Relaxed structures: I4/mmm Rb2CaH4(001) on P3221 SiO2(10-11)

5 cells of Rb2CaH4(001) on 3 of SiO2(10-11), with [120] along [1-10-1]; the film is strained by +3.7% and −3.0% in the plane and +0.1% along its normal. The learned potential PET-MAD placed the film on the substrate, for up to three pairs of terminations. DFT then relaxed up to 6 Å on each side of the interface, with the rest of the substrate held and the rest of the film rigid, and the same atoms of each slab alone.

The interface (15 Ca, 60 H, 108 O, 30 Rb and 54 Si atoms), relaxed in r2SCAN+rVV10:
267
Lattice="-7.311 -6.8404 0 7.311 -6.8404 0 0 0 53.76" pbc="T T F"
O -4.094 -6.699 6.949
O 0.78 -6.699 6.949
O 5.654 -6.699 6.949
O -1.694 -8.196 7.096
O 3.18 -8.196 7.096
O 0.743 -1.355 7.096
Si -2.732 -6.988 7.56
Si 2.142 -6.988 7.56
Si 7.016 -6.988 7.56
O -3.172 -10.364 7.681
O 1.702 -10.364 7.681
O -0.735 -3.524 7.681
Si -1.994 -9.377 8.139
Si 2.88 -9.377 8.139
Si 0.443 -2.537 8.139
O 0.51 -12.634 8.294
O -1.927 -5.794 8.294
O 2.947 -5.794 8.294
Si 0.67 -11.102 8.687
O -0.741 -10.239 8.704
Si -1.767 -4.262 8.687
Si 3.107 -4.262 8.687
O -3.178 -3.399 8.704
O 1.696 -3.399 8.704
O -2.891 -8.199 9.138
O 1.983 -8.199 9.138
O -0.454 -1.358 9.138
O 1.455 -11.072 10.136
O -0.982 -4.232 10.136
O 3.892 -4.232 10.136
Si -3.702 -7.757 10.528
Si 1.172 -7.757 10.528
Si 6.046 -7.757 10.528
O -3.898 -6.143 10.507
O 0.976 -6.143 10.507
O 5.85 -6.143 10.507
O -5.158 -8.42 10.729
O -0.284 -8.42 10.729
O 4.59 -8.42 10.729
Si -4.792 -4.936 11.146
Si 0.082 -4.936 11.146
Si 4.956 -4.936 11.146
O -1.33 -10.636 11.725
O -2.744 -8.309 11.704
O 2.13 -8.309 11.704
O -3.767 -3.795 11.725
O 1.107 -3.795 11.725
O -0.307 -1.468 11.704
Si -1.305 -9.024 11.852
Si 3.569 -9.024 11.852
Si 1.132 -2.183 11.852
O -5.636 -5.576 12.362
O -0.762 -5.576 12.362
O 4.112 -5.576 12.362
O -0.762 -8.64 13.32
O 4.112 -8.64 13.32
O 1.675 -1.8 13.32
Si 1.132 -12.033 13.83
Si -1.305 -5.192 13.83
Si 3.569 -5.192 13.83
O -0.345 -12.648 14.025
O 1.107 -10.421 13.957
O -2.782 -5.807 14.025
O 2.092 -5.807 14.025
O -1.33 -3.581 13.957
O 3.544 -3.581 13.957
Si -4.701 -9.226 14.502
Si 0.173 -9.226 14.502
Si -2.264 -2.385 14.502
O -3.767 -8.031 15.047
O 1.107 -8.031 15.047
O 5.981 -8.031 15.047
O -5.219 -5.804 14.978
O -0.345 -5.804 14.978
O 4.529 -5.804 14.978
Si -3.742 -6.419 15.173
Si 1.132 -6.419 15.173
Si 6.006 -6.419 15.173
O -0.762 -9.812 15.683
O 4.112 -9.812 15.683
O 1.675 -2.971 15.683
O -0.762 -12.876 16.642
O -3.199 -6.035 16.642
O 1.675 -6.035 16.642
Si -1.305 -9.428 17.152
Si 3.569 -9.428 17.152
Si 1.132 -2.588 17.152
O -2.782 -10.043 17.347
O 2.092 -10.043 17.347
O -6.204 -7.816 17.278
O -1.33 -7.816 17.278
O 3.544 -7.816 17.278
O -0.345 -3.202 17.347
Si 0.173 -13.462 17.823
Si -2.264 -6.621 17.823
Si 2.61 -6.621 17.823
O -0.345 -10.04 18.3
O -2.782 -3.2 18.3
O 2.092 -3.2 18.3
O 1.107 -12.267 18.368
O -1.33 -5.426 18.368
O 3.544 -5.426 18.368
Si 1.132 -10.655 18.495
Si -1.305 -3.814 18.495
Si 3.569 -3.814 18.495
O -3.199 -7.207 19.005
O 1.675 -7.207 19.005
O 6.549 -7.207 19.005
O -3.199 -10.271 19.963
O 1.675 -10.271 19.963
O -0.762 -3.431 19.963
O -1.279 -12.044 20.54
Si -3.705 -6.824 20.492
Si 1.161 -6.83 20.492
Si 6.043 -6.823 20.488
O -3.758 -5.209 20.619
O 1.122 -5.213 20.588
O -5.174 -7.444 20.707
O -0.299 -7.456 20.754
O 4.582 -7.439 20.769
Si -2.227 -10.874 21.108
Si 2.612 -10.851 21.139
Si 0.195 -4.012 21.124
O -2.729 -7.416 21.632
O 2.136 -7.415 21.637
O -0.292 -0.565 21.633
O -1.316 -9.684 21.694
O 3.54 -9.666 21.709
O 1.129 -2.822 21.666
Si 1.167 -1.215 21.846
Si -1.279 -8.074 21.887
Si 3.591 -8.056 21.892
O 1.606 -11.416 22.278
O 4.184 -4.725 22.27
O -0.758 -4.583 22.297
O -5.644 -7.716 23.335
O -0.792 -7.758 23.39
O 4.037 -7.739 23.408
Si 1.038 -11.104 23.739
O -3.672 -9.459 23.681
Si -1.371 -4.215 23.731
Si 3.544 -4.223 23.655
O -2.854 -4.857 23.825
O 2.043 -4.812 23.785
O -0.442 -11.748 23.922
O -1.387 -2.627 23.984
O 1.043 -9.529 24.075
Si -4.662 -8.389 24.462
Si 0.111 -8.289 24.65
Si 4.882 -8.391 24.654
O -5.327 -5.016 24.834
O -3.671 -7.135 24.903
O -0.423 -4.91 24.873
O 4.41 -4.854 24.917
O 1.162 -7.037 24.96
Si -3.79 -5.535 24.961
Si 1.122 -5.42 24.964
Si -1.409 -12.336 25.065
O 5.84 -7.101 25.147
O 1.986 -2.281 25.673
O 4.085 -8.943 25.892
O -0.624 -8.694 25.984
H -3.338 -5.007 26.251
H 1.628 -4.977 26.277
H -0.925 -11.913 26.42
Rb 1.76 -10.164 27.084
Rb -3.004 -9.454 27.173
Rb 3.362 -6.786 27.291
Rb -1.424 -6.289 27.259
Rb 0.28 -1.345 27.342
H -4.352 -6.819 27.709
H 0.981 -6.302 28.497
H 5.389 -7.532 29.494
H -0.384 -10.226 29.569
H 3.885 -4.897 29.611
H 2.509 -8.784 29.665
H -0.594 -3.564 29.651
H -1.976 -7.559 29.833
Ca -4.27 -6.902 29.842
H 2.285 -2.258 29.76
Ca -1.207 -12.278 29.927
Ca 0.303 -8.006 29.92
H -3.541 -4.774 29.907
Ca 1.542 -4.434 29.877
Ca -2.696 -2.787 29.888
H -6.478 -6.256 30.015
H 0.928 -6.209 30.88
Rb 1.656 -10.988 32.025
Rb -2.731 -9.62 32.025
Rb 3.118 -6.884 32.025
Rb -1.269 -5.516 32.025
Rb 0.194 -1.412 32.025
H -1.269 -12.356 32.148
H 0.193 -8.252 32.148
H -4.193 -6.884 32.148
H 1.656 -4.148 32.148
H -2.731 -2.78 32.148
H 1.656 -10.988 34.902
H -2.731 -9.62 34.902
H 3.118 -6.884 34.902
H -1.269 -5.516 34.902
H 0.194 -1.412 34.902
Rb -1.269 -12.356 35.026
Rb 0.193 -8.252 35.026
Rb -4.193 -6.884 35.026
Rb 1.656 -4.148 35.026
Rb -2.731 -2.78 35.026
Ca 1.656 -10.988 37.205
H -0.538 -10.304 37.205
Ca -2.731 -9.62 37.205
H -4.924 -8.936 37.205
H 2.387 -8.936 37.205
H -2 -7.568 37.205
H 5.311 -7.568 37.205
Ca 3.118 -6.884 37.205
H -6.386 -6.2 37.205
H 0.925 -6.2 37.205
Ca -1.269 -5.516 37.205
H -3.462 -4.832 37.205
H 3.849 -4.832 37.205
H -0.538 -3.464 37.205
Ca 0.194 -1.412 37.205
Rb -1.269 -12.356 39.385
Rb 0.193 -8.252 39.385
Rb -4.193 -6.884 39.385
Rb 1.656 -4.148 39.385
Rb -2.731 -2.78 39.385
H 1.656 -10.988 39.508
H -2.731 -9.62 39.508
H 3.118 -6.884 39.508
H -1.269 -5.516 39.508
H 0.194 -1.412 39.508
H -1.269 -12.356 42.262
H 0.193 -8.252 42.262
H -4.193 -6.884 42.262
H 1.656 -4.148 42.262
H -2.731 -2.78 42.262
Rb 1.656 -10.988 42.386
Rb -2.731 -9.62 42.386
Rb 3.118 -6.884 42.386
Rb -1.269 -5.516 42.386
Rb 0.194 -1.412 42.386
H -0.539 -10.297 44.528
H -4.926 -8.929 44.528
H 5.31 -7.561 44.528
H 0.923 -6.193 44.528
H -3.464 -4.825 44.528
Ca -1.265 -12.352 44.563
H 2.386 -8.935 44.554
Ca 0.197 -8.248 44.563
H -2 -7.567 44.554
Ca -4.19 -6.88 44.563
H -6.387 -6.199 44.554
H 3.848 -4.831 44.554
Ca 1.659 -4.144 44.563
H -0.538 -3.463 44.554
Ca -2.728 -2.776 44.563
Rb 1.655 -10.993 46.748
Rb -2.731 -9.625 46.748
Rb 3.118 -6.889 46.748
Rb -1.269 -5.521 46.748
Rb 0.193 -1.416 46.748
H -1.265 -12.358 46.85
H 0.197 -8.254 46.85
H -4.189 -6.886 46.85
H 1.66 -4.15 46.85
H -2.727 -2.782 46.85

The strained slab of I4/mmm Rb2CaH4(001) alone (15 Ca, 60 H and 30 Rb atoms), relaxed in r2SCAN+rVV10:
105
Lattice="-7.311 -6.8404 0 7.311 -6.8404 0 0 0 33.6" pbc="T T F"
H -1.286 -12.402 7.151
H 0.176 -8.297 7.151
H -4.21 -6.929 7.151
H 1.639 -4.193 7.151
H -2.748 -2.825 7.151
Rb 1.639 -11.033 7.262
Rb -2.748 -9.665 7.262
Rb 3.101 -6.929 7.262
Rb -1.286 -5.561 7.262
Rb 0.176 -1.457 7.262
Ca -1.286 -12.4 9.447
H 2.37 -8.981 9.44
Ca 0.176 -8.296 9.447
H -2.017 -7.613 9.44
Ca -4.21 -6.928 9.447
H -6.404 -6.245 9.44
H 3.832 -4.877 9.44
Ca 1.639 -4.192 9.447
H -0.555 -3.509 9.44
Ca -2.748 -2.824 9.447
H -0.554 -10.349 9.455
H -4.94 -8.981 9.455
H 5.295 -7.612 9.455
H 0.908 -6.245 9.455
H -3.478 -4.876 9.455
Rb 1.639 -11.033 11.62
Rb -2.747 -9.665 11.62
Rb 3.101 -6.928 11.62
Rb -1.285 -5.56 11.62
Rb 0.177 -1.456 11.62
H -1.285 -12.401 11.743
H 0.177 -8.296 11.743
H -4.21 -6.928 11.743
H 1.639 -4.192 11.743
H -2.747 -2.824 11.743
H 1.639 -11.033 14.497
H -2.747 -9.665 14.497
H 3.101 -6.928 14.497
H -1.285 -5.56 14.497
H 0.177 -1.456 14.497
Rb -1.285 -12.401 14.62
Rb 0.177 -8.296 14.62
Rb -4.21 -6.928 14.62
Rb 1.639 -4.192 14.62
Rb -2.747 -2.824 14.62
Ca 1.639 -11.033 16.8
H -0.554 -10.349 16.8
Ca -2.747 -9.665 16.8
H -4.941 -8.98 16.8
H 2.37 -8.98 16.8
H -2.016 -7.612 16.8
H 5.295 -7.612 16.8
Ca 3.101 -6.928 16.8
H -6.403 -6.244 16.8
H 0.908 -6.244 16.8
Ca -1.285 -5.56 16.8
H -3.479 -4.876 16.8
H 3.833 -4.876 16.8
H -0.554 -3.508 16.8
Ca 0.177 -1.456 16.8
Rb -1.285 -12.401 18.979
Rb 0.177 -8.296 18.979
Rb -4.21 -6.928 18.979
Rb 1.639 -4.192 18.979
Rb -2.747 -2.824 18.979
H 1.639 -11.033 19.103
H -2.747 -9.665 19.103
H 3.101 -6.928 19.103
H -1.285 -5.56 19.103
H 0.177 -1.456 19.103
H -1.285 -12.401 21.857
H 0.177 -8.296 21.857
H -4.21 -6.928 21.857
H 1.639 -4.192 21.857
H -2.747 -2.824 21.857
Rb 1.639 -11.033 21.98
Rb -2.747 -9.665 21.98
Rb 3.101 -6.928 21.98
Rb -1.285 -5.56 21.98
Rb 0.177 -1.456 21.98
H -0.556 -10.342 24.122
H -4.942 -8.973 24.122
H 2.37 -8.979 24.148
H -2.017 -7.611 24.148
H 5.293 -7.605 24.122
H -6.404 -6.243 24.148
H 0.907 -6.237 24.122
H -3.48 -4.869 24.122
H 3.832 -4.875 24.148
H -0.555 -3.507 24.148
Ca -1.282 -12.397 24.157
Ca 0.18 -8.293 24.157
Ca -4.206 -6.925 24.157
Ca 1.643 -4.188 24.157
Ca -2.744 -2.82 24.157
Rb 1.639 -11.037 26.343
Rb -2.748 -9.669 26.343
Rb 3.101 -6.933 26.343
Rb -1.286 -5.565 26.343
Rb 0.177 -1.461 26.343
H -1.281 -12.403 26.445
H 0.181 -8.299 26.445
H -4.206 -6.931 26.445
H 1.643 -4.194 26.445
H -2.744 -2.826 26.445

The interface (15 Ca, 60 H, 108 O, 30 Rb and 54 Si atoms), relaxed in r2SCAN+rVV10:
267
Lattice="-7.311 -6.8404 0 7.311 -6.8404 0 0 0 56" pbc="T T F"
O -0.618 -11.086 7.116
O -3.055 -4.245 7.116
O 1.819 -4.245 7.116
Si -1.241 -10.576 8.409
Si -3.678 -3.736 8.409
Si 1.196 -3.736 8.409
O -1.223 -8.845 8.608
O 3.651 -8.845 8.608
O 1.214 -2.004 8.608
O -2.802 -10.886 8.797
O 2.072 -10.886 8.797
O -0.365 -4.046 8.797
Si -1.845 -7.809 9.572
Si 3.029 -7.809 9.572
Si 0.592 -0.969 9.572
O -6.16 -6.359 9.667
O -1.286 -6.359 9.667
O 3.588 -6.359 9.667
O -0.416 -11.012 9.805
O -2.853 -4.172 9.805
O 2.021 -4.172 9.805
Si 1.095 -11.535 9.858
Si -1.342 -4.695 9.858
Si 3.532 -4.695 9.858
O -3.141 -8.167 10.414
O 1.733 -8.167 10.414
O -0.704 -1.326 10.414
O 1.631 -11.27 11.366
O -0.806 -4.429 11.366
O 4.068 -4.429 11.366
Si -3.751 -7.775 11.888
Si 1.123 -7.775 11.888
Si 5.997 -7.775 11.888
O -5.261 -8.377 11.983
O -0.387 -8.377 11.983
O 4.487 -8.377 11.983
O -3.767 -6.181 11.991
O 1.107 -6.181 11.991
O 5.981 -6.181 11.991
Si -4.716 -4.979 12.517
Si 0.158 -4.979 12.517
Si 5.032 -4.979 12.517
O -2.799 -8.429 13.003
O 2.075 -8.429 13.003
O -0.362 -1.588 13.003
O -1.33 -10.636 13.062
O -3.767 -3.795 13.062
O 1.107 -3.795 13.062
Si -1.305 -9.024 13.189
Si 3.569 -9.024 13.189
Si 1.132 -2.183 13.189
O -5.636 -5.576 13.699
O -0.762 -5.576 13.699
O 4.112 -5.576 13.699
O -0.762 -8.64 14.657
O 4.112 -8.64 14.657
O 1.675 -1.8 14.657
Si 1.132 -12.033 15.167
Si -1.305 -5.192 15.167
Si 3.569 -5.192 15.167
O 1.107 -10.421 15.294
O -1.33 -3.581 15.294
O 3.544 -3.581 15.294
O -0.345 -12.648 15.362
O -2.782 -5.807 15.362
O 2.092 -5.807 15.362
Si -4.701 -9.226 15.839
Si 0.173 -9.226 15.839
Si -2.264 -2.385 15.839
O -5.219 -5.804 16.316
O -0.345 -5.804 16.316
O 4.529 -5.804 16.316
O -3.767 -8.031 16.384
O 1.107 -8.031 16.384
O 5.981 -8.031 16.384
Si -3.742 -6.419 16.511
Si 1.132 -6.419 16.511
Si 6.006 -6.419 16.511
O -0.762 -9.812 17.02
O 4.112 -9.812 17.02
O 1.675 -2.971 17.02
O -0.762 -12.876 17.979
O -3.199 -6.035 17.979
O 1.675 -6.035 17.979
Si -1.305 -9.428 18.489
Si 3.569 -9.428 18.489
Si 1.132 -2.588 18.489
O -6.204 -7.816 18.615
O -1.33 -7.816 18.615
O 3.544 -7.816 18.615
O -2.782 -10.043 18.684
O 2.092 -10.043 18.684
O -0.345 -3.202 18.684
Si 0.173 -13.462 19.16
Si -2.264 -6.621 19.16
Si 2.61 -6.621 19.16
O -0.345 -10.04 19.637
O -2.782 -3.2 19.637
O 2.092 -3.2 19.637
O 1.107 -12.267 19.705
O -1.33 -5.426 19.705
O 3.544 -5.426 19.705
Si 1.132 -10.655 19.832
Si -1.305 -3.814 19.832
Si 3.569 -3.814 19.832
O -3.199 -7.207 20.342
O 1.675 -7.207 20.342
O 6.549 -7.207 20.342
O -3.199 -10.271 21.3
O 1.675 -10.271 21.3
O -0.762 -3.431 21.3
Si -3.752 -6.76 21.796
Si 1.07 -6.755 21.759
Si 5.947 -6.769 21.768
O -1.268 -12.021 21.899
O -0.385 -7.381 21.853
O 4.416 -7.302 21.856
O -3.713 -5.149 21.87
O -5.289 -7.257 22.009
O 1.131 -5.172 21.964
Si -2.213 -10.811 22.459
Si 2.645 -10.837 22.464
Si 0.198 -3.942 22.503
O 1.152 -2.7 22.844
O -1.238 -9.604 22.86
O 3.587 -9.579 22.854
O -2.762 -7.376 22.902
Si -1.309 -8.016 23.052
Si 3.613 -8.012 23.073
O 1.994 -7.41 23.108
O -0.515 -0.601 23.124
Si -6.085 -7.986 23.222
O 4.212 -4.542 23.646
O 1.77 -11.362 23.692
O -0.688 -4.444 23.736
O -0.47 -7.624 24.379
O 4.402 -7.614 24.405
O -5.675 -7.609 24.675
Si 1.076 -7.723 24.774
Si 5.984 -7.66 24.806
O -3.474 -9.082 24.929
O 1.678 -9.159 25.026
Si 3.723 -3.841 25.065
Si 1.364 -10.778 25.172
O 2.18 -4.268 25.23
O -0.858 -2.288 25.17
Si -1.083 -3.923 25.251
O -0.207 -10.93 25.408
O -2.617 -4.197 25.557
O -3.505 -6.62 25.703
O 1.503 -6.647 25.804
O 6.336 -6.494 25.77
Si -4.427 -8 25.926
O 4.644 -4.516 26.182
O 2.251 -11.413 26.315
O -0.112 -4.607 26.32
Si -1.127 -11.804 26.483
Si -3.529 -5.215 26.533
Si 1.464 -5.09 26.456
O 2.078 -5.091 27.867
O -0.773 -11.725 27.978
O -3.156 -5.221 28.041
Rb 0.233 -7.015 29.237
Rb 1.956 -2.498 29.23
H -3.011 -6.798 29.279
Rb 1.476 -11.725 29.393
Rb 4.28 -6.122 29.384
H 2.575 -8.703 29.556
Rb -2.039 -3.204 29.551
H -0.377 -0.855 29.65
H -2.915 -7.359 29.791
H 0.27 -4.48 29.957
H 3.325 -4.024 31.62
H -3.977 -4.061 31.722
H -1.119 -12.222 31.837
H 0.328 -9.513 31.791
Ca 2.544 -8.802 31.835
H -5.436 -6.729 31.845
H 1.772 -6.748 31.847
H -2.543 -8.164 31.94
H 4.732 -8.118 31.938
Ca -0.352 -0.623 31.875
Ca -1.816 -10.187 31.991
Ca -3.26 -6.122 32.004
Ca 0.994 -4.687 31.962
H -1.157 -5.459 32.155
H 0.445 -2.607 32.211
Rb 1.079 -11.558 34.076
Rb -4.769 -8.822 34.076
Rb -0.383 -7.454 34.076
Rb 4.004 -6.086 34.076
Rb -1.845 -3.35 34.076
H -1.845 -10.19 34.2
H 2.542 -8.822 34.2
H -3.307 -6.086 34.2
H 1.079 -4.718 34.2
H -0.383 -0.614 34.2
H 1.079 -11.558 36.954
H -4.769 -8.822 36.954
H -0.383 -7.454 36.954
H 4.004 -6.086 36.954
H -1.845 -3.35 36.954
Rb -1.845 -10.19 37.077
Rb 2.542 -8.822 37.077
Rb -3.307 -6.086 37.077
Rb 1.079 -4.718 37.077
Rb -0.383 -0.614 37.077
H -1.114 -12.242 39.257
Ca 1.079 -11.558 39.257
H 0.348 -9.506 39.257
Ca -4.769 -8.822 39.257
H -2.576 -8.138 39.257
H 4.735 -8.138 39.257
Ca -0.383 -7.454 39.257
H -5.501 -6.77 39.257
H 1.81 -6.77 39.257
Ca 4.004 -6.086 39.257
H -1.114 -5.402 39.257
H -4.038 -4.034 39.257
H 3.273 -4.034 39.257
Ca -1.845 -3.35 39.257
H 0.348 -2.666 39.257
Rb -1.845 -10.19 41.436
Rb 2.542 -8.822 41.436
Rb -3.307 -6.086 41.436
Rb 1.079 -4.718 41.436
Rb -0.383 -0.614 41.436
H 1.079 -11.558 41.56
H -4.769 -8.822 41.56
H -0.383 -7.454 41.56
H 4.004 -6.086 41.56
H -1.845 -3.35 41.56
H -1.845 -10.19 44.314
H 2.542 -8.822 44.314
H -3.307 -6.086 44.314
H 1.079 -4.718 44.314
H -0.383 -0.614 44.314
Rb 1.079 -11.558 44.437
Rb -4.77 -8.822 44.437
Rb -0.383 -7.454 44.437
Rb 4.004 -6.086 44.437
Rb -1.845 -3.35 44.437
H -1.113 -12.235 46.579
Ca -1.849 -10.186 46.614
H 0.349 -9.505 46.605
Ca 2.538 -8.818 46.614
H -2.575 -8.131 46.579
H 4.735 -8.137 46.605
H -5.5 -6.769 46.605
H 1.812 -6.763 46.579
Ca -3.311 -6.082 46.614
H -1.113 -5.401 46.605
Ca 1.076 -4.714 46.614
H -4.037 -4.027 46.579
H 3.273 -4.032 46.605
H 0.35 -2.659 46.579
Ca -0.386 -0.61 46.614
Rb 1.08 -11.563 48.8
Rb -4.769 -8.827 48.8
Rb -0.383 -7.459 48.8
Rb 4.004 -6.09 48.8
Rb -1.845 -3.354 48.8
H -1.849 -10.192 48.901
H 2.538 -8.824 48.901
H -3.311 -6.088 48.901
H 1.075 -4.72 48.901
H -0.387 -0.616 48.901
